Relaxed surfaces of TiHf2C3 (P-3m1)

Miller indices refer to the conventional cell with roughly a = 3.2 Å, c = 7.8 Å. A slab's termination, or an adsorbate's site, needn't be the most stable one. Unless it was free, the lattice is the bulk crystal's, which may come from another functional.

A (01-12) slab (15 C, 10 Hf and 5 Ti atoms), relaxed in r2SCAN:
30
Lattice="3.2179 0 0 0 9.6251 0 0 0 24.1814" pbc="T T F"
C 0 3.192 7.496
C 0 6.499 7.538
Hf 1.609 1.549 7.616
Hf 1.609 4.843 7.561
C 0 9.552 7.614
Ti 1.609 8.049 7.718
C 1.609 1.545 9.837
Hf 0 3.17 9.837
C 1.609 4.809 9.783
Hf 0 6.445 9.819
C 1.609 8.091 9.795
Ti 0 0.016 9.852
C 0 0.079 12.057
Ti 1.609 1.614 12.091
C 0 3.149 12.124
Hf 1.609 4.78 12.102
C 0 6.426 12.091
Hf 1.609 8.072 12.08
Hf 0 0.058 14.344
C 1.609 1.683 14.344
Ti 0 3.211 14.33
C 1.609 4.761 14.387
Hf 0 6.407 14.363
C 1.609 8.044 14.398
Ti 1.609 4.804 16.463
Hf 1.609 1.679 16.566
C 0 3.301 16.568
C 0 6.353 16.643
Hf 1.609 8.009 16.621
C 0 0.036 16.685
